Relaxed structures: Fm-3m BaO(100) on Fm-3m GeTe(100)

5 cells of BaO(100) on 4 of GeTe(100), with [031] along [011]; the film is strained by −3.6% and −3.6% in the plane and +2.9% along its normal. The learned potential PET-MAD placed the film on the substrate, for up to three pairs of terminations. DFT then relaxed up to 6 Å on each side of the interface, with the rest of the substrate held and the rest of the film rigid, and the same atoms of each slab alone.

The strained slab of Fm-3m BaO(100) alone (35 Ba and 35 O atoms), relaxed in r2SCAN+rVV10:
70
Lattice="8.4071 0 0 0 8.4071 0 0 0 30.24" pbc="T T F"
Ba 8.293 0.111 6.614
Ba 3.249 1.793 6.614
Ba 6.612 3.474 6.614
Ba 1.567 5.155 6.614
Ba 4.93 6.837 6.614
O 5.771 0.951 6.791
O 0.727 2.632 6.791
O 4.09 4.314 6.791
O 7.452 5.995 6.791
O 2.408 7.677 6.791
O 8.293 0.112 9.32
O 3.248 1.793 9.32
O 6.611 3.475 9.32
O 1.567 5.156 9.32
O 4.93 6.837 9.32
Ba 5.771 0.952 9.432
Ba 0.727 2.634 9.432
Ba 4.09 4.315 9.432
Ba 7.452 5.997 9.432
Ba 2.408 7.678 9.432
Ba 8.295 0.113 12.282
O 5.773 0.954 12.282
Ba 3.25 1.794 12.282
O 0.728 2.635 12.282
Ba 6.613 3.476 12.282
O 4.091 4.316 12.282
Ba 1.569 5.157 12.282
O 7.454 5.998 12.282
Ba 4.932 6.838 12.282
O 2.41 7.679 12.282
O 8.295 0.113 15.12
Ba 5.773 0.954 15.12
O 3.25 1.794 15.12
Ba 0.728 2.635 15.12
O 6.613 3.476 15.12
Ba 4.091 4.316 15.12
O 1.569 5.157 15.12
Ba 7.454 5.998 15.12
O 4.932 6.838 15.12
Ba 2.41 7.679 15.12
Ba 8.295 0.113 17.957
O 5.773 0.954 17.957
Ba 3.25 1.794 17.957
O 0.728 2.635 17.957
Ba 6.613 3.476 17.957
O 4.091 4.316 17.957
Ba 1.569 5.157 17.957
O 7.454 5.998 17.957
Ba 4.932 6.838 17.957
O 2.41 7.679 17.957
Ba 5.772 0.955 20.81
Ba 0.728 2.636 20.81
Ba 4.09 4.317 20.81
Ba 7.453 5.999 20.81
Ba 2.409 7.68 20.81
O 8.29 0.116 20.879
O 3.246 1.797 20.879
O 6.609 3.479 20.879
O 1.565 5.16 20.879
O 4.928 6.842 20.879
O 5.771 0.947 23.448
O 0.727 2.628 23.448
O 4.09 4.31 23.448
O 7.452 5.991 23.448
O 2.408 7.673 23.448
Ba 8.296 0.11 23.636
Ba 3.251 1.792 23.636
Ba 6.614 3.473 23.636
Ba 1.57 5.154 23.636
Ba 4.933 6.836 23.636
